Relaxed structures from a DFT study of the aqueous cleavage of the Si-O bond of Si(OH)3-OSi(OH)3 (a cluster model of SiO2) by H2F3⁻; 3 further explicit waters

They can include metastable forms and fragments. Learned potentials proposed many of the starting structures.

The reactants' complex (3 F, 14 H, 10 O and 2 Si atoms, charge -1, singlet), relaxed in B3LYP-D4 in a continuum of water:
29
pbc="F F F"
O -1.1 1.389 2.402
Si -1.195 0.16 1.344
O -2.746 -0.331 1.388
O -0.134 -1.007 1.798
O -0.821 0.649 -0.172
Si 0.245 0.84 -1.381
O 1.647 0.077 -1.013
O -0.422 0.078 -2.673
O 0.444 2.408 -1.755
F -3.325 -2.125 -0.529
F 1.183 3.966 0.251
F 1.171 2.717 2.179
O 2.434 0.427 1.519
O 0.801 -2.525 -0.278
O -1.391 -2.412 -1.895
H -0.267 1.926 2.386
H -3.025 -0.999 0.721
H 0.162 -1.667 1.124
H 2.039 0.257 -0.109
H 0.017 0.114 -3.537
H 0.739 3.027 -1.042
H 1.411 -3.27 -0.169
H 1.177 3.391 1.163
H 2.091 1.308 1.799
H 1.772 -0.199 1.869
H 1.329 -1.783 -0.645
H -0.618 -2.622 -1.312
H -2.471 -2.247 -1.131
H -1.146 -1.548 -2.302

The products' complex (3 F, 14 H, 10 O and 2 Si atoms, charge -1, singlet), relaxed in B3LYP-D4 in a continuum of water:
29
pbc="F F F"
O -0.291 0.657 1.998
Si 1.139 1.066 1.315
O 2.044 1.486 2.612
O 1.063 2.339 0.3
O 1.768 -0.197 0.478
Si 0.687 0.261 -2.845
O -0.382 -0.952 -2.954
O 2.114 -0.11 -2.17
O 0.072 1.58 -2.118
F -2.241 -0.135 0.412
F 1.038 0.607 -4.376
F -1.41 -1.938 -0.722
O -2.478 1.69 -1.548
O 0.727 -2.573 0.898
O -0.2 -1.795 3.396
H -1.042 0.403 1.403
H 2.962 1.758 2.468
H 0.732 2.157 -0.614
H -0.765 -1.346 -2.132
H 2.107 -0.16 -1.177
H -0.921 1.658 -1.962
H -1.834 -1.062 -0.159
H -0.05 -2.481 0.307
H -2.489 1.073 -0.78
H -2.735 2.553 -1.189
H 1.422 -1.126 0.664
H 0.362 -2.455 1.807
H -0.304 -0.884 3.046
H -1.096 -2.074 3.641

An intermediate (3 F, 14 H, 10 O and 2 Si atoms, charge -1, singlet), relaxed in B3LYP-D4 in a continuum of water:
29
pbc="F F F"
O 0.489 3.216 0.844
Si 0.039 1.731 1.373
O -1.519 1.686 1.862
O 0.949 1.444 2.713
O 0.274 0.638 0.197
Si 1.252 0.446 -1.235
O 2.413 -0.415 -0.362
O 1.395 2.115 -1.416
O -0.014 -0.388 -1.974
F -3.277 1.404 -0.12
F 2.211 0.229 -2.684
F -2.537 -2.613 0.108
O 1.769 -2.75 0.927
O -0.669 -1.697 1.237
O -2.602 -0.43 -1.454
H 0.896 3.142 -0.051
H -2.205 1.604 1.158
H 0.713 0.684 3.266
H 3.171 -0.668 -0.91
H 1.946 2.392 -2.161
H 0.187 -0.687 -2.873
H -2.7 -1.258 -0.927
H -1.676 -2.233 0.62
H 2.062 -1.908 0.499
H 2.268 -2.801 1.757
H -0.418 -0.846 0.793
H 0.169 -2.234 1.186
H -2.963 0.567 -0.725
H -1.62 -0.369 -1.648
